Relaxed structures: amorphous Sb31As18S41Se10

A learned potential made each cell by melting and quenching, and DFT then relaxed it at 0 K.

A cell of the glass, with its volume free (As18S40Sb30Se10), relaxed in r2SCAN+rVV10:
98
Lattice="14.0227 0 0 0 14.0227 0 0 0 14.0227" pbc="T T T"
Se 5.432 4.465 0.545
Sb 9.257 6.852 0.468
Sb 12.79 8.349 0.522
Sb 2.652 8.625 0.46
As 11.197 1.195 0.588
Sb 1.887 4.259 0.6
As 13.195 3.946 0.827
S 6.022 11.147 0.977
As 13.607 1.543 1.127
S 11.464 11.653 1.197
Se 2.871 1.878 1.274
S 1.147 10.157 1.487
Se 6.364 7.601 1.757
As 5.582 13.192 1.887
Sb 5.065 2.771 2.469
As 11.334 4.103 2.48
S 13.518 6.912 2.485
S 2.783 7.231 2.546
Sb 8.578 11.17 2.455
S 10.03 7.657 2.727
S 7.69 13.578 2.652
Sb 5.146 9.764 2.925
Sb 11.51 13.241 3.207
S 7.644 4.452 3.348
S 13.879 1.488 3.384
As 11.643 6.31 3.605
Sb 1.252 8.623 3.921
S 4.628 12.469 3.89
As 3.311 4.246 4.033
Sb 7.317 6.812 4.005
S 13.534 12.092 4.133
S 7.21 10.073 4.29
S 10.023 11.727 4.463
Sb 12.362 2.946 4.657
Se 10.448 1.293 5.081
As 4.926 5.786 5.146
S 3.46 9.405 5.347
Sb 6.752 12.83 5.28
S 6.058 1.231 5.584
S 2.993 2.637 5.619
S 1.172 6.563 5.574
Se 12.138 8.951 5.571
Sb 8.128 3.552 5.659
Sb 1.687 13.346 5.807
Sb 12.622 11.412 6.302
Se 9.42 5.759 6.495
Sb 3.698 7.511 6.817
As 5.857 4.435 6.944
Sb 13.182 7.028 6.981
Sb 1.099 3.356 7.061
S 0.944 11.353 7.076
S 6.178 8.274 7.151
Se 0.284 0.882 7.386
As 5.275 11.824 7.38
S 8.675 13.109 7.539
S 3.582 13.34 7.681
Sb 5.201 1.315 7.867
Sb 10.506 0.884 8.042
Sb 7.393 6.365 8.066
S 8.504 2.294 8.534
S 0.373 8.208 8.75
As 6.812 13.274 8.818
S 11.84 3.3 9.089
S 2.538 3.4 9.115
S 10.758 7.957 9.142
Sb 11.043 10.38 9.554
Sb 9.706 4.102 9.718
Se 3.151 9.944 9.82
Sb 5.721 10.024 9.931
Sb 5.162 5.639 10.285
S 10.774 13.85 10.463
Sb 12.781 7.588 10.573
Sb 1.265 12.784 10.554
S 6.076 3.427 10.713
Sb 1.241 4.776 10.709
S 8.935 10.769 10.735
As 12.712 0.955 10.926
S 3.315 0.062 11.109
S 12.579 9.882 11.458
Sb 8.041 0.418 11.697
As 8.585 8.75 11.711
S 5.89 11.84 11.658
S 3.212 5.813 11.764
As 2.359 10.73 11.96
Se 9.34 2.837 12.163
S 6.459 6.507 12.179
As 6.162 8.763 12.306
S 13.807 13.567 12.363
S 1.133 3.093 12.513
As 11.712 2.61 12.626
As 3.993 12.522 12.615
Sb 4.635 2.701 12.723
Se 0.731 7.279 13.192
S 6.27 0.985 13.391
As 11.08 12.953 13.434
S 11.487 6.443 13.524
S 8.785 13.014 13.525
S 9.311 9.223 13.817

A cell of the glass, with its volume free (As18S42Sb32Se10), relaxed in r2SCAN+rVV10:
102
Lattice="14.1872 0 0 0 14.1872 0 0 0 14.1872" pbc="T T T"
As 4.07 0.414 0.042
Se 9.261 2.784 0.015
S 12.734 2.038 0.168
S 5.757 4.864 0.167
S 5.345 9.026 0.35
Sb 12.398 5.843 0.504
Sb 9.558 6.645 0.974
S 12.782 12.526 1.571
S 10.233 8.946 1.746
As 6.779 8.084 1.783
As 2.183 11.508 1.834
S 1.337 0.578 1.911
Sb 1.614 3.054 1.928
S 3.451 6.568 1.932
S 1.117 9.545 2.15
As 7.776 11.631 2.346
As 5.552 12.674 2.266
S 9.764 0.203 2.893
S 6.675 2.321 2.948
Sb 13.133 10.494 2.966
As 5.351 6.393 3.104
As 4.221 10.747 3.058
Sb 13.534 14.071 3.347
Sb 9.088 2.514 3.498
Se 13.785 3.478 3.515
As 6.943 9.721 3.658
S 3.125 3.359 3.868
Sb 12.51 6.732 4.124
Se 10.047 6.008 4.278
Sb 9.519 9.065 4.264
As 8.483 13.082 4.258
Sb 3.62 0.139 4.501
Se 10.363 11.63 4.745
Se 0.158 12.008 4.715
S 4.923 7.836 4.795
Sb 6.207 2.947 5.301
As 3.724 11.678 5.344
S 12.35 8.811 5.451
Sb 1.247 3.062 5.551
S 1.475 0.586 5.693
S 8.5 2.222 5.88
S 5.942 11.474 5.884
S 1.616 8.644 5.956
S 13.439 5.664 6.142
Se 12.538 1.856 6.177
Sb 3.181 6.778 6.157
S 5.068 0.964 6.312
S 7.679 5.945 6.959
S 8.92 9.047 7.156
Sb 9.986 6.772 7.253
Sb 13.965 7.771 7.353
Sb 10.747 10.715 7.537
As 11.859 14.176 7.617
Sb 11.457 3.377 8.005
S 4.467 7.928 8.016
S 4.658 4.528 8.162
Sb 6.117 12.179 8.282
S 9.085 12.301 8.293
S 1.309 6.001 8.575
Se 3.505 12.203 8.586
S 10.422 1.261 8.778
S 14.087 11.5 8.937
Sb 2.861 9.754 9.113
Sb 7.785 4.907 9.174
S 6.351 1.707 9.445
Sb 4.031 2.45 9.377
Sb 14.005 13.996 9.397
Sb 6.676 9.614 9.642
Se 13.374 3.202 9.724
S 9.807 6.131 9.72
Sb 4.028 6.188 9.957
Se 11.123 9.453 10.093
Sb 13.68 5.772 10.285
S 6.415 6.369 10.77
S 4.524 9.504 10.932
S 0.648 8.563 11.025
Sb 9.903 11.919 10.969
Sb 13.297 10.579 11.08
Sb 6.296 14.022 11.065
S 12.513 13.834 11.325
S 8.73 0.224 11.5
S 7.645 10.955 11.535
S 4.116 3.612 11.597
S 1.211 5.065 11.889
As 3.071 0.15 11.975
S 1.377 1.616 12.285
Sb 6.523 3.951 12.252
S 2.061 12.315 12.31
S 11.495 4.872 12.587
As 11.273 2.63 12.755
Se 9.138 7.662 12.796
As 6.124 1.377 13.299
As 0.645 8.534 13.345
Sb 14.009 0.049 13.406
S 10.522 11.496 13.418
S 12.629 8.082 13.707
As 1.329 6.17 13.816
Sb 4.181 6.762 13.752
As 3.232 10.91 13.839
Sb 8.49 0.261 14.031
Sb 8.704 9.945 13.964
As 5.188 12.415 14.033

A cell of the glass, with its volume free (As18S40Sb30Se10), relaxed in r2SCAN+rVV10:
98
Lattice="14.0256 0 0 0 14.0256 0 0 0 14.0256" pbc="T T T"
Sb 11.107 3.379 0.546
As 11.005 8.447 0.502
As 11.207 10.983 0.56
Sb 2.118 3.3 0.75
Sb 3.821 10.598 0.663
S 5.628 8.829 0.783
Se 8.76 11.003 0.793
S 0.774 12.218 1.041
Sb 4.965 5.874 1.13
S 2.032 9.153 1.273
S 6.966 0.062 1.352
S 4.528 3.34 1.396
As 8.772 8.648 1.578
Se 9.731 5.367 1.656
S 13.043 3.879 1.961
Sb 13.585 0.096 2.075
S 10.327 1.553 2.053
Se 12.705 7.865 2.097
Sb 4.477 13.859 2.171
Sb 7.971 2.175 2.309
Se 1.772 1.444 2.62
S 11.75 11.48 2.685
As 2.981 6.565 2.815
Sb 0.204 10.653 2.851
Se 4.534 11.456 3.076
Sb 11.785 5.626 3.239
As 6.392 6.312 3.828
As 4.621 7.99 4.02
Sb 9.174 9.795 4.021
As 3.104 4.538 4.189
S 4.952 0.971 4.277
S 8.656 0.045 4.367
S 0.886 12.694 4.359
S 10.128 7.601 4.794
As 5.499 4.255 4.861
S 8.451 4.408 4.988
As 0.466 6.712 4.964
As 1.719 8.962 5.119
S 7.162 9.356 5.286
As 10.374 3.495 5.5
Sb 6.506 13.575 5.551
S 12.78 1.2 5.859
Sb 0.582 2.865 5.936
Sb 7.984 6.926 5.926
S 11.539 12.02 6.029
Sb 12.295 9.023 6.119
As 2.346 5.664 6.198
As 3.612 7.805 6.242
Sb 9.478 1.062 6.492
Sb 13.778 12.959 6.49
S 2.354 1.4 6.824
S 13.152 6.797 6.777
S 0.665 9.967 6.83
S 5.455 5.357 6.863
S 7.083 1.461 7.058
S 8.603 11.723 7.525
As 10.641 4.674 7.665
S 4.881 11.038 7.838
S 0.12 3.798 8.248
S 11.141 9.155 8.281
Sb 2.863 12.36 8.404
As 4.994 3.953 8.514
Sb 10.861 11.642 8.456
Sb 12.037 2.588 8.67
S 8.756 3.886 8.662
S 7.021 8.639 9.125
Sb 4.542 8.874 9.235
Sb 2.313 1.963 9.255
Sb 7.283 11.084 9.514
S 4.002 0.103 9.642
Sb 0.056 10.177 9.745
As 4.238 5.75 9.758
S 0.967 7.889 9.797
As 7.151 0.422 9.921
Se 0.226 0.549 10.037
Se 9.594 0.613 10.322
Sb 12.334 6.117 10.392
S 2.24 11.165 10.448
S 6.469 2.384 10.718
S 11.785 3.667 10.947
S 9.986 6.691 10.947
Sb 9.223 4.358 11.042
S 9.416 10.782 10.96
S 4.715 9.619 11.617
As 4.901 4.795 11.867
S 13.245 9.906 12.039
S 6.863 13.299 12.062
S 6.744 6.092 12.276
Sb 0.982 8.161 12.317
Sb 9.336 12.874 12.282
Sb 1.166 0.067 12.46
Sb 6.739 8.608 12.562
S 2.639 2.051 12.668
Se 13.446 6.111 12.731
Se 3.231 5.918 13.136
Sb 6.096 1.542 13.261
Se 13.035 0.935 13.588
S 7.908 3.003 13.912

A cell of the glass, with its volume free (As18S42Sb32Se10), relaxed in r2SCAN+rVV10:
102
Lattice="14.2568 0 0 0 14.2568 0 0 0 14.2568" pbc="T T T"
As 5.863 8.034 0.033
S 12.865 9.667 0.136
Sb 0.528 6.456 0.52
S 6.636 0.201 0.653
Sb 0.982 0.338 0.848
Se 0.922 3.898 1.086
As 11.588 8.125 1.166
S 9.84 11.648 1.228
As 8.77 3.086 1.324
S 5.139 6.354 1.355
As 8.826 9.659 1.473
Sb 4.626 13.322 1.466
As 6.288 9.889 1.582
S 3.33 1.062 1.933
S 2.338 8.888 1.86
Se 0.964 12.236 1.975
S 13.056 6.811 2.221
As 11.003 3.322 2.466
As 8.18 5.254 2.492
Sb 7.405 1.152 2.789
S 13.92 1.152 2.781
Sb 3.264 6.891 2.935
Sb 3.627 10.525 3.202
As 5.429 3.023 3.259
As 6.692 8.42 3.54
Sb 1.123 2.999 3.561
S 10.16 5.116 3.622
S 12.769 10.087 3.653
S 10.728 1.463 3.778
S 5.642 13.299 3.805
S 6.96 4.435 4.219
As 0.918 13.074 4.239
S 13.587 4.402 4.456
S 7.709 10.208 4.505
As 4.523 8.48 4.732
S 1.858 11.064 4.889
As 4.068 0.17 5.004
Sb 9.887 8.809 4.993
Sb 12.677 12.179 4.997
S 4.994 2.222 5.351
Sb 14.036 8.939 5.397
S 2.396 5.603 5.807
S 12.133 7.314 5.977
Sb 10.826 2.237 6.085
S 8.645 1.211 6.504
S 8.682 7.232 6.541
Sb 0.294 4.669 6.737
S 10.316 10.429 6.779
Se 0.878 2.101 6.882
S 13.538 10.847 6.921
S 4.731 11.506 7.115
As 5.266 13.686 7.088
As 12.333 0.224 7.217
Sb 7.982 10.998 7.286
S 5.664 5.279 7.599
As 7.08 8.434 7.572
Sb 2.334 10.861 7.666
Sb 3.534 6.453 7.853
S 1.596 13.136 8.051
Sb 9.322 4.486 8.338
Sb 11.564 7.755 8.369
As 13.302 2.121 8.531
S 10.891 13.428 8.544
Sb 3.42 0.431 8.763
Sb 8.82 0.568 8.857
S 13.992 7.779 8.887
S 11.504 5.362 8.997
Se 2.707 4.346 9.193
S 10.257 2.483 9.502
S 6.168 2.381 9.632
Se 8.195 11.149 10.013
Sb 5.737 4.811 10.084
Sb 7.992 8.376 10.104
S 2.656 10.209 10.165
Sb 5.338 10.937 10.238
S 8.168 5.428 10.311
As 0.068 0.931 10.448
S 5.604 8.058 10.614
S 13.506 10.974 10.652
Se 4.404 13.429 10.773
As 1.444 5.286 10.99
Sb 13.957 8.652 11.241
S 11.475 8.395 11.415
Sb 1.38 11.968 11.51
Sb 12.043 0.298 11.811
Sb 6.061 1.56 12.002
Se 8.595 0.819 12.247
Sb 0.674 2.936 12.166
S 3 2.112 12.381
S 2.961 5.743 12.61
S 5.444 10.911 12.714
Sb 3.804 9.062 12.777
Sb 9.46 3.154 12.881
S 6.215 3.848 13.011
S 13.297 5.743 12.961
Sb 10.992 6.723 13.177
Se 9.032 9.031 13.41
Sb 11.01 10.958 13.353
S 1.868 10.672 13.516
Se 11.773 2.224 13.585
Se 13.238 13.13 13.588
Sb 3.836 3.794 14.003

A cell of the glass, with its volume free (As18S40Sb30Se10), relaxed in r2SCAN+rVV10:
98
Lattice="13.8947 0 0 0 13.8947 0 0 0 13.8947" pbc="T T T"
S 11.888 10.766 0.002
S 3.938 3.064 0.934
Se 12.48 3.415 0.971
As 12.183 1.062 1.221
Sb 10.017 4.33 1.315
Sb 6.317 2.581 1.647
S 9.293 13.269 1.566
Sb 7.396 11.737 1.841
Sb 4.504 6.512 1.97
S 5.663 8.734 2.126
Se 6.781 5.184 2.239
S 1.958 8.309 2.279
Sb 2.539 10.697 2.313
Se 5.409 13.414 2.408
Sb 2.196 2.919 2.593
Sb 8.665 7.667 2.605
Se 9.276 2.44 2.82
S 0.139 11.214 2.913
S 2.221 0.375 3.017
S 10.154 9.627 3.061
S 10.462 5.984 3.327
Sb 12.469 7.559 3.482
Sb 13.724 13.538 3.676
Se 0.224 5.55 4
As 5.904 2.604 4.238
As 5.698 0.202 4.718
Sb 5.76 9.07 4.702
S 3.187 10.561 4.673
As 3.68 3.471 4.773
S 7.881 7.596 4.923
Sb 2.145 8.205 4.939
Se 7.791 11.631 4.948
S 4.322 7.04 4.988
S 11.382 11.916 5.104
Sb 8.254 4.027 5.176
Sb 3.116 0.9 5.451
Sb 9.826 9.919 5.486
Sb 11.295 1.892 5.808
Se 12.007 8.017 5.957
S 0.51 13.247 6.08
S 0.191 2.772 6.188
Sb 13.37 10.992 6.215
Se 8.576 1.566 6.299
S 10.827 4.18 6.349
Sb 13.49 5.215 6.544
S 2.072 5.829 7.048
S 6.741 4.799 7.098
Sb 7.145 12.339 7.423
S 4.724 12.032 7.483
S 2.293 9.338 7.574
As 5.973 2.783 7.715
Se 6.039 8.555 7.794
As 10.635 12.819 8.036
S 11.494 1.045 8.159
S 3.002 1.835 8.186
S 12.285 11.299 8.465
Sb 0.527 1.924 8.562
As 7.819 9.932 8.683
Sb 8.423 2.509 8.856
Sb 1.525 7.336 8.867
As 4.014 3.672 9.007
Sb 4.249 10.102 8.986
S 10.132 5.872 9.377
S 0.209 4.17 9.513
Sb 11.867 7.557 9.844
S 2.012 12.688 9.755
As 8.015 0.043 10.085
S 3.6 7.047 10.186
S 10.016 12.799 10.202
S 6.812 4.945 10.369
S 5.079 0.658 10.516
Sb 8.249 6.983 10.482
S 6.741 10.836 10.467
Sb 13.893 12.212 11.095
S 10.415 9.077 11.158
S 0.331 9.716 11.228
As 3.837 12.795 11.188
As 4.38 2.675 11.288
As 2.054 1.879 11.565
Sb 12.94 3.711 11.788
As 13.306 6.399 11.822
Se 9.406 2.852 12.327
As 7.987 0.911 12.448
Sb 2.911 7.599 12.492
Sb 7.303 4.436 12.712
Sb 6.3 9.626 12.696
S 3.859 9.883 12.668
S 8.739 6.44 12.844
S 1.288 3.505 12.888
As 2.85 0.071 13.131
S 11.605 0.376 13.069
As 9.652 13.08 13.233
S 4.895 6.474 13.335
S 0.981 12.777 13.337
As 10.603 8.974 13.42
S 6.45 11.98 13.426
Sb 0.144 9.569 13.71
As 12.471 7.349 13.875

A cell of the glass, with its volume free (As18S42Sb32Se10), relaxed in r2SCAN+rVV10:
102
Lattice="14.176 0 0 0 14.176 0 0 0 14.176" pbc="T T T"
S 11.451 0.714 0.096
S 4.324 10.17 0.449
Sb 12.579 3.414 0.597
Sb 1.689 10.556 0.552
S 12.967 10.73 0.621
S 7.411 8.384 1.124
As 8.855 2.951 1.443
S 2.922 2.61 1.473
As 10.383 4.908 1.485
As 6.379 0.296 1.67
As 6.554 3.895 1.735
Se 0.027 5.305 1.66
Sb 7.585 11.063 1.686
S 11.959 7.555 1.948
S 2.791 13.406 1.853
Sb 5.211 7.672 2.111
Se 1.571 8.725 2.435
S 9.795 10.378 2.439
Sb 2.443 4.802 2.488
S 8.203 13.516 2.526
Sb 11.446 0.301 2.564
S 13.064 2.168 2.66
Sb 9.166 8.087 2.989
As 4.673 13.099 2.995
Se 6.695 5.679 3.221
Sb 2.07 1.284 3.376
As 6.153 2.03 3.434
Sb 13.312 9.046 3.418
As 9.789 2.286 3.661
As 6.107 10.382 3.904
As 4.383 0.769 4.689
S 2.065 3.775 4.721
S 13.965 7.099 4.792
S 7.405 8.708 4.756
S 0.336 11.688 4.79
As 11.06 4.086 4.889
S 3.83 6.989 4.95
As 7.943 1.567 5.064
Sb 2.528 10.598 5.142
S 11.076 8.945 5.43
S 9.3 5.303 5.471
Se 9.266 11.89 5.529
As 12.665 0.141 5.553
Sb 4.283 4.739 5.629
Sb 6.757 12.311 5.798
S 13.8 1.933 6.116
Sb 7.629 3.819 6.629
S 10.787 0.497 6.797
Sb 12.442 7.408 6.761
Sb 1.699 8.212 6.827
Sb 5.128 8.865 6.816
As 13.897 12.505 6.825
Sb 9.139 9.747 6.944
As 1.807 13.868 6.905
S 3.14 12.028 7.13
Sb 11.516 2.789 7.311
S 6.622 7.086 7.679
S 13.777 9.192 7.814
S 6.584 10.815 7.776
S 5.124 1.927 7.91
Se 3.322 5.232 7.958
S 9.124 3.061 8.33
S 7.792 14.057 8.32
S 3.43 8.935 8.603
S 10.613 11.184 8.639
Se 0.201 3.964 8.968
As 5.642 0.056 9.109
As 1.829 0.254 9.361
S 11.065 7.593 9.503
Sb 3.9 3.309 9.637
Se 13.629 0.319 9.727
Sb 9.091 6.001 9.759
Sb 5.549 6.838 9.905
Sb 8.678 12.433 9.961
Sb 0.496 6.271 10.127
As 1.842 12.111 10.405
Se 6.163 4.38 10.505
Sb 10.292 9.587 10.701
S 4.064 11.802 10.787
S 10.209 0.003 10.92
Sb 13.276 2.641 10.927
S 2.699 5.799 11.129
S 7.677 7.57 11.071
As 6.372 1.051 11.313
S 12.602 10.088 11.385
S 10.063 4.727 11.66
S 6.837 13.133 12.05
S 4.288 1.277 12.142
S 13.564 5.596 12.262
S 1.086 2.42 12.357
S 1.5 12.998 12.487
Sb 4.131 8.636 12.716
Se 1.551 8.848 12.716
Sb 12.258 12.12 12.822
Sb 3.995 13.061 12.922
Sb 1.555 4.721 13.151
Sb 9.191 14.11 13.192
S 10.182 8.199 13.288
S 9.87 11.727 13.38
Sb 9.056 5.967 13.506
Sb 12.613 8.347 13.854
Se 4.606 6.405 14.066
